Relaxed structures from a DFT study of randomly placed Nb vacancies in Al3Nb (I4/mmm); D022 structure, 6.2 per 100 lattice sites, or 25% of the Nb sites

They can include metastable forms, forms that only their symmetry keeps from distorting, and reference structures, such as a clean host or a free molecule. Many lattices were held, and may come from another functional. Learned potentials proposed many of the starting structures, and made any amorphous part.

A periodic cell (144 Al and 36 Nb atoms), relaxed in PBEsol with the lattice free:
180
Lattice="-7.6197 7.6381 -8.5439 3.8116 11.4565 8.5416 11.4258 3.8201 -8.5394" pbc="T T T"
Al 1.903 11.453 -14.951
Al 7.523 7.748 -12.823
Nb 1.901 9.537 -12.819
Al 3.917 11.342 -12.822
Nb 1.914 13.355 -12.806
Nb 5.712 13.381 -12.821
Al 3.801 15.272 -12.767
Al 1.903 7.633 -10.681
Al 5.721 7.612 -10.657
Al -3.779 9.531 -10.685
Al -0.004 9.547 -10.654
Al 3.783 9.55 -10.665
Al 7.623 9.54 -10.68
Al 1.892 11.475 -10.675
Al 5.727 11.489 -10.664
Al 3.797 13.345 -10.716
Al 7.601 13.391 -10.676
Al 5.734 15.293 -10.713
Al 5.735 19.078 -10.717
Al -0.012 13.365 -10.642
Al 9.524 5.732 -8.561
Al 5.719 9.562 -8.588
Al 9.512 9.551 -8.564
Nb 3.817 11.469 -8.555
Nb 7.624 11.498 -8.577
Al 5.498 17.18 -8.57
Nb 7.622 19.057 -8.57
Al 1.912 5.722 -8.484
Al 5.716 5.714 -8.532
Nb -3.808 7.637 -8.518
Nb 0.013 7.638 -8.515
Nb 3.813 7.645 -8.546
Nb 7.605 7.633 -8.535
Al -1.893 9.547 -8.481
Al 1.898 9.568 -8.515
Nb -3.809 11.444 -8.544
Nb -0.007 11.507 -8.489
Al 2.016 13.491 -8.493
Al 5.605 13.489 -8.548
Nb 0.017 15.294 -8.536
Nb 7.594 15.292 -8.548
Al 2.111 17.185 -8.525
Al 5.702 3.807 -6.395
Al -3.802 5.72 -6.412
Al -0.005 5.707 -6.391
Al 3.826 5.713 -6.39
Al 7.611 5.721 -6.397
Al 11.418 5.73 -6.402
Al -5.72 7.632 -6.413
Al -1.896 7.62 -6.392
Al 5.697 7.647 -6.387
Al 9.519 7.643 -6.404
Al 1.905 7.663 -6.408
Al -3.835 9.56 -6.387
Al 0.01 9.555 -6.36
Al 3.817 9.562 -6.379
Al 7.611 9.554 -6.406
Al 11.426 9.558 -6.418
Al -1.897 11.452 -6.428
Al 1.9 11.451 -6.402
Al 5.702 11.478 -6.412
Al 9.531 11.476 -6.411
Al 0.012 13.379 -6.424
Al 3.815 13.379 -6.405
Al 7.62 13.364 -6.443
Al 1.9 15.298 -6.387
Al 5.739 15.293 -6.394
Al 9.498 15.288 -6.395
Al 0.017 17.173 -6.414
Al 3.811 17.196 -6.354
Al 7.619 17.183 -6.433
Al 1.869 19.076 -6.374
Al 5.736 19.068 -6.4
Al 9.517 19.06 -6.449
Al 7.598 21.003 -6.447
Al -3.787 13.33 -6.313
Al -1.902 15.263 -6.342
Al 0.226 3.81 -4.275
Al 7.605 3.821 -4.267
Nb -1.883 5.692 -4.276
Nb 5.678 5.717 -4.251
Al -3.788 7.645 -4.277
Al 7.612 7.643 -4.252
Nb 5.665 9.542 -4.26
Nb 9.539 9.566 -4.261
Al 7.603 11.45 -4.272
Al 3.688 11.582 -4.267
Nb 5.713 13.373 -4.272
Nb 9.519 13.374 -4.273
Al -0.066 15.157 -4.277
Al 3.696 15.179 -4.314
Al 11.572 15.162 -4.32
Al 7.622 15.288 -4.283
Nb 1.899 17.202 -4.266
Nb 5.699 17.184 -4.276
Nb 9.563 17.176 -4.287
Al 3.8 19.1 -4.311
Al 7.73 19.18 -4.285
Al 3.584 3.793 -4.247
Al 3.68 7.531 -4.222
Al -0.004 7.637 -4.244
Nb 1.906 9.567 -4.244
Al -3.603 11.464 -4.247
Al -0.084 11.564 -4.222
Al 11.541 11.571 -4.249
Al -0.015 1.912 -2.164
Al -1.909 3.814 -2.153
Al 5.72 7.643 -2.151
Al -0.001 9.547 -2.166
Al 11.422 9.55 -2.191
Al -0.004 13.382 -2.175
Al 11.434 13.356 -2.152
Al -1.904 15.257 -2.16
Al 0.002 17.205 -2.17
Al 11.435 17.173 -2.158
Al 1.902 3.822 -2.062
Al 5.707 3.831 -2.129
Al -0.018 5.709 -2.13
Al 3.806 5.711 -2.143
Al -1.904 7.613 -2.135
Al 1.919 7.65 -2.098
Al 9.503 7.653 -2.133
Al 7.605 9.548 -2.107
Al 3.82 9.589 -2.144
Al 5.726 11.447 -2.147
Al 9.49 11.439 -2.149
Al -1.894 11.467 -2.142
Al 1.899 11.454 -2.131
Al -3.821 13.346 -2.143
Al 3.866 13.368 -2.096
Al 7.619 13.377 -2.119
Al 1.888 15.308 -2.142
Al 5.723 15.279 -2.15
Al 9.543 15.266 -2.134
Al 13.346 15.296 -2.146
Al 3.815 17.188 -2.13
Al 7.625 17.182 -2.142
Al 1.909 19.091 -2.134
Al -1.792 9.685 -0.059
Al -1.805 13.249 -0.075
Al 13.228 13.231 -0.05
Al 1.887 1.896 -0.036
Nb 0.01 3.838 -0.01
Al 2.028 5.836 -0.023
Nb -0.007 7.631 0
Al 1.922 9.557 0.041
Nb 7.619 11.422 0.015
Nb 3.843 11.473 0.017
Al 9.625 13.24 -0.007
Al 1.776 13.252 -0.04
Al 5.738 13.357 0.044
Nb 3.811 15.249 -0.018
Nb 15.207 15.248 -0.019
Nb -0.02 15.287 -0.016
Nb 7.641 15.258 0.014
Nb 11.434 15.253 -0.011
Al -1.912 17.183 -0.043
Al 1.914 17.178 0.015
Al 5.585 5.868 0.074
Al 5.614 9.424 0.072
Al 1.897 3.823 2.131
Al 1.91 7.632 2.148
Al 3.789 9.54 2.146
Al -0.016 9.576 2.086
Al 1.918 11.459 2.149
Al 5.712 11.453 2.102
Al 3.781 13.378 2.141
Al 7.654 13.37 2.144
Al 11.431 13.379 2.145
Al 1.911 15.273 2.133
Al 5.723 15.265 2.086
Al 0.008 13.394 2.151
Al 3.844 7.736 4.228
Al 3.889 11.38 4.241
Nb 1.896 5.707 4.253
Al 7.403 11.457 4.274
Nb 1.921 13.405 4.259
Nb 9.499 13.357 4.281
Al 3.804 9.547 6.38
Al 5.701 11.465 6.42

A periodic cell (144 Al and 36 Nb atoms), relaxed in PBEsol with the lattice free:
180
Lattice="13.3366 -1.899 -4.2659 -1.9039 5.7258 -12.8065 5.7238 13.3534 4.2641" pbc="T T T"
Al 7.582 5.744 -14.961
Al 11.466 5.732 -14.963
Al 9.527 3.827 -14.948
Al 9.528 7.67 -14.924
Al 13.309 7.665 -14.913
Al 7.728 3.939 -12.784
Al 11.315 3.929 -12.785
Nb -1.89 5.747 -12.794
Nb 1.913 5.72 -12.816
Nb 5.7 5.741 -12.807
Al 3.701 7.736 -12.839
Nb 5.72 9.541 -12.767
Nb 9.547 9.546 -12.763
Nb 13.323 9.528 -12.791
Al 7.632 11.451 -12.796
Al 11.441 11.456 -12.761
Nb 13.37 13.332 -12.804
Al 15.246 15.286 -12.803
Al 11.331 7.526 -12.733
Al 7.719 7.55 -12.745
Al 11.438 1.918 -10.672
Al 5.705 3.821 -10.665
Al 13.334 3.825 -10.677
Al -0.009 5.708 -10.67
Al 3.819 5.721 -10.667
Al 5.667 7.635 -10.694
Al 13.387 7.629 -10.696
Al 3.823 9.564 -10.681
Al 11.425 9.55 -10.671
Al 1.911 11.445 -10.675
Al 5.762 11.457 -10.705
Al 9.51 11.451 -10.655
Al 13.375 11.451 -10.672
Al 3.817 13.357 -10.731
Al 7.638 13.375 -10.658
Al 11.45 13.384 -10.688
Al 15.243 13.366 -10.683
Al 9.53 15.259 -10.67
Al 13.352 15.271 -10.652
Al 11.451 17.163 -10.68
Al 9.533 3.786 -10.609
Al 7.612 5.731 -10.625
Al 11.427 5.733 -10.629
Al 1.891 7.589 -10.644
Al 9.539 7.649 -10.631
Al 15.218 9.544 -10.609
Al 7.631 9.554 -10.628
Nb 3.786 7.621 -8.552
Al 2.013 9.644 -8.588
Nb 15.269 11.429 -8.557
Al 2.02 13.228 -8.587
Nb 3.813 15.25 -8.568
Nb 7.628 15.243 -8.551
Al 5.721 17.166 -8.552
Al 9.402 1.805 -8.523
Al 13.332 1.939 -8.52
Nb -0.016 3.817 -8.539
Nb 3.851 3.825 -8.5
Nb 7.627 3.83 -8.543
Nb 11.4 3.821 -8.546
Al 1.898 5.705 -8.534
Al 13.228 5.831 -8.529
Al 5.835 5.856 -8.491
Al 9.499 5.905 -8.525
Nb 0.011 7.636 -8.546
Nb 15.239 7.639 -8.546
Al 9.614 9.443 -8.466
Al 13.153 9.549 -8.505
Al 5.707 9.554 -8.497
Nb 7.647 11.469 -8.534
Al 5.618 13.241 -8.548
Al 13.23 13.226 -8.48
Al 9.654 13.258 -8.514
Nb 11.465 15.273 -8.535
Nb 15.225 15.254 -8.534
Al 9.538 17.153 -8.549
Al 5.71 3.834 -6.47
Al 15.2 5.721 -6.457
Al 7.632 9.51 -6.509
Al 13.338 15.307 -6.451
Al 9.54 0.014 -6.365
Al 13.342 0.013 -6.377
Al 3.782 1.924 -6.417
Al 7.614 1.946 -6.359
Al 11.423 1.929 -6.412
Al 1.901 3.823 -6.386
Al 9.518 3.816 -6.414
Al 13.332 3.837 -6.389
Al 3.77 5.74 -6.386
Al 7.637 5.689 -6.353
Al 11.417 5.707 -6.401
Al 1.902 7.63 -6.381
Al 5.708 7.615 -6.42
Al 9.511 7.646 -6.366
Al 13.369 7.668 -6.374
Al 3.824 9.501 -6.389
Al 11.425 9.549 -6.381
Al 15.266 9.547 -6.416
Al 5.738 11.449 -6.4
Al 9.522 11.446 -6.386
Al 13.339 11.414 -6.428
Al 3.821 13.379 -6.389
Al 7.637 13.364 -6.414
Al 11.482 13.368 -6.353
Al 15.271 13.358 -6.436
Al 5.735 15.249 -6.426
Al 9.552 15.252 -6.408
Al 3.825 17.166 -6.394
Al 7.628 17.163 -6.408
Al 7.497 0.119 -4.302
Nb 1.926 1.941 -4.253
Al 11.424 3.827 -4.264
Nb 9.515 5.731 -4.283
Nb 13.327 5.741 -4.275
Al 15.383 7.507 -4.294
Al 3.995 7.629 -4.267
Al 11.346 7.726 -4.32
Al 7.511 7.761 -4.316
Nb 13.378 9.507 -4.265
Nb 17.146 9.564 -4.275
Al 7.645 11.231 -4.33
Al 3.937 11.327 -4.313
Al 11.426 11.41 -4.345
Al 15.137 11.55 -4.286
Nb 5.738 13.343 -4.284
Nb 9.526 13.361 -4.271
Nb 17.149 13.366 -4.265
Al 3.82 15.26 -4.281
Al 7.631 15.27 -4.271
Al 11.435 0.025 -4.225
Nb 9.502 1.934 -4.247
Nb 13.343 1.928 -4.242
Al 4.013 3.834 -4.211
Al 7.372 3.87 -4.241
Nb 1.922 5.731 -4.25
Al 11.555 15.168 -4.227
Al 3.826 1.91 -2.164
Al 1.878 3.841 -2.15
Al 7.647 5.717 -2.152
Al 3.849 5.752 -2.231
Al 9.522 7.606 -2.16
Al 13.347 7.629 -2.153
Al 3.817 9.54 -2.181
Al 11.463 9.536 -2.152
Al 15.255 9.54 -2.159
Al 9.517 11.474 -2.159
Al 11.46 13.337 -2.187
Al 5.719 -0.031 -2.111
Al 7.63 1.949 -2.102
Al 9.521 3.829 -2.121
Al 13.338 3.824 -2.141
Al 11.441 5.734 -2.137
Al 15.228 5.715 -2.131
Al 5.738 7.643 -2.145
Al 17.15 7.669 -2.112
Al 7.62 9.534 -2.122
Al 13.356 11.428 -2.134
Al 5.739 11.486 -2.134
Al 17.155 11.46 -2.144
Al 3.811 13.338 -2.145
Al 7.639 13.35 -2.147
Al 5.722 15.263 -2.147
Al 5.691 3.846 -2.041
Al 5.615 9.457 -0.072
Al 9.529 9.534 -0.071
Al 2.036 2.032 -0.006
Al 2.113 5.748 -0.013
Al 5.548 5.741 -0.04
Nb 7.612 7.63 -0.036
Nb 11.443 7.641 -0.009
Al 13.37 9.54 -0.012
Nb 7.627 11.445 -0.026
Nb 11.439 11.445 -0.046
Nb 15.239 11.493 0.002
Al 5.738 13.369 -0.011
Al 9.631 13.453 -0.021
Al 7.625 9.535 2.122
Al 5.732 11.447 2.111
Al 9.527 11.438 2.104
Al 7.641 13.364 2.132

A periodic cell (144 Al and 36 Nb atoms), relaxed in PBEsol with the lattice free:
180
Lattice="-1.9032 -13.348 -4.2766 13.3435 -1.9102 -4.2759 5.7139 -5.7136 12.8057" pbc="T T T"
Al 9.504 -15.244 -6.379
Al 7.636 -13.335 -6.397
Al 11.441 -13.306 -6.424
Al 9.51 -11.436 -6.419
Al 11.434 -9.548 -6.422
Al 7.514 -15.385 -4.279
Al 11.412 -15.245 -4.327
Nb 5.73 -13.384 -4.255
Nb 9.497 -13.342 -4.259
Al 11.441 -11.432 -4.277
Nb 9.52 -9.536 -4.278
Al 7.522 -7.72 -4.307
Al 11.443 -7.632 -4.271
Nb 9.535 -5.719 -4.29
Al 11.566 -3.716 -4.279
Al 3.811 -11.454 -4.236
Al 7.508 -11.345 -4.237
Al 11.423 -17.168 -2.162
Al 13.348 -15.253 -2.166
Al 7.619 -13.384 -2.152
Al 3.825 -13.35 -2.165
Al 1.881 -11.461 -2.222
Al 5.715 -11.445 -2.173
Al 9.556 -11.442 -2.172
Al 13.336 -11.438 -2.153
Al 13.337 -7.634 -2.173
Al 3.812 -5.761 -2.165
Al 7.626 -5.741 -2.162
Al 9.567 -3.826 -2.187
Al 5.711 -15.238 -2.112
Al 9.54 -15.248 -2.136
Al 11.437 -13.357 -2.14
Al -0.039 -13.339 -2.124
Al 0.021 -9.527 -2.141
Al 3.822 -9.529 -2.149
Al 7.624 -9.528 -2.124
Al 11.438 -9.53 -2.119
Al 1.901 -7.631 -2.128
Al 5.723 -7.576 -2.078
Al 9.544 -7.631 -2.139
Al 11.433 -5.737 -2.129
Al 13.33 -3.852 -2.138
Al 5.719 -3.807 -2.146
Al 7.63 -1.893 -2.122
Al 2.039 -13.224 -0.069
Al 9.544 -17.163 0.001
Al 13.35 -17.149 -0.01
Nb 3.8 -15.28 -0.028
Nb 7.628 -15.261 0.005
Nb -0.01 -15.223 -0.036
Nb 11.433 -15.226 0.011
Al 13.351 -13.342 0.028
Al 5.7 -13.18 0.005
Al 9.422 -13.238 0.047
Nb -0.006 -11.445 -0.023
Nb 11.447 -11.433 -0.002
Al 2.026 -9.653 -0.029
Al 5.73 -9.721 -0.017
Al 9.426 -9.639 0.002
Al 13.451 -9.427 -0.006
Nb 0.038 -7.613 0.007
Nb 3.838 -7.63 -0.021
Nb 7.613 -7.618 -0.029
Nb 11.422 -7.626 -0.011
Al 13.445 -5.828 -0.04
Al 2.037 -5.617 0.024
Al 9.423 -5.617 -0.013
Al 5.716 -5.505 0.012
Nb 0.021 -3.821 0.003
Nb 11.442 -3.832 -0.011
Al 5.569 -2.011 0.005
Al 2.039 -1.817 -0.016
Al 13.342 -19.051 2.134
Al 7.635 -17.156 2.147
Al 11.432 -17.156 2.141
Al 15.247 -17.157 2.124
Al 5.727 -15.274 2.074
Al 9.537 -15.27 2.142
Al 13.335 -15.269 2.134
Al 1.904 -15.236 2.112
Al 3.814 -13.369 2.108
Al 7.598 -13.348 2.078
Al 11.445 -13.345 2.077
Al 15.277 -13.338 2.09
Al 5.727 -11.451 2.148
Al 1.89 -11.429 2.138
Al 13.321 -11.404 2.113
Al 3.844 -9.522 2.142
Al 7.601 -9.5 2.145
Al 11.426 -9.539 2.118
Al 1.913 -7.667 2.071
Al 5.711 -7.632 2.1
Al 9.545 -7.635 2.103
Al 13.327 -7.636 2.131
Al 7.61 -5.751 2.131
Al 3.849 -5.714 2.1
Al 11.439 -5.726 2.104
Al 15.257 -5.699 2.131
Al 1.93 -3.804 2.072
Al 9.551 -11.445 2.193
Al 15.264 -9.558 2.153
Al 5.734 -3.825 2.18
Al 9.551 -3.82 2.156
Al 3.811 -1.906 2.173
Al 15.345 -19.146 4.246
Al 4.032 -15.238 4.247
Nb 17.139 -13.358 4.245
Al 7.633 -11.64 4.21
Al 3.923 -11.545 4.214
Al 11.42 -7.64 4.248
Al 15.248 -7.633 4.221
Al 3.724 -7.534 4.236
Al 3.691 -3.914 4.21
Al 11.436 -19.056 4.283
Nb 17.146 -17.151 4.252
Nb 1.922 -17.149 4.253
Nb 9.527 -17.124 4.288
Nb 13.326 -17.142 4.268
Al 15.134 -15.154 4.258
Al 7.508 -15.1 4.259
Al 11.42 -15.049 4.305
Nb 1.918 -13.336 4.251
Al 11.427 -11.657 4.284
Al 15.143 -11.544 4.258
Nb 5.722 -9.553 4.257
Nb 9.526 -9.571 4.256
Nb 1.918 -9.542 4.263
Nb 13.333 -9.547 4.256
Nb 17.153 -9.528 4.263
Al 7.621 -7.649 4.257
Nb 5.727 -5.723 4.292
Nb 9.52 -5.728 4.275
Nb 13.352 -5.735 4.251
Al 7.627 -3.816 4.277
Al 9.543 -19.077 6.428
Al 11.428 -17.191 6.384
Al 3.82 -17.115 6.38
Al 7.606 -17.133 6.411
Al 13.322 -15.257 6.39
Al 5.715 -15.218 6.434
Al 9.53 -15.248 6.359
Al 3.772 -13.36 6.405
Al 7.627 -13.326 6.429
Al 11.444 -13.336 6.432
Al 15.275 -13.341 6.434
Al 5.717 -11.422 6.383
Al 9.535 -11.411 6.379
Al 13.326 -11.406 6.406
Al 17.159 -11.435 6.39
Al 3.817 -9.533 6.388
Al 7.625 -9.542 6.379
Al 11.431 -9.53 6.376
Al 15.257 -9.54 6.396
Al 5.718 -7.639 6.407
Al 9.527 -7.625 6.415
Al 13.349 -7.624 6.396
Al 17.129 -7.63 6.365
Al 3.844 -5.725 6.427
Al 7.62 -5.738 6.406
Al 11.427 -5.721 6.408
Al 5.684 -3.785 6.402
Al 5.694 -17.321 8.488
Nb 7.6 -15.237 8.507
Al 9.642 -13.452 8.493
Al 5.704 -13.334 8.47
Nb 7.628 -11.455 8.514
Nb 11.438 -11.42 8.535
Al 5.712 -9.536 8.543
Nb 15.262 -7.616 8.53
Al 9.522 -9.532 8.589
Al 13.343 -9.515 8.574
Nb 7.625 -7.62 8.554
Nb 11.423 -7.6 8.563
Al 5.816 -5.622 8.586
Al 9.421 -5.593 8.608
Al 5.72 -11.446 10.68
Al 7.606 -9.525 10.681
Al 5.731 -7.639 10.674
Al 9.519 -7.611 10.659
Al 7.61 -5.723 10.692
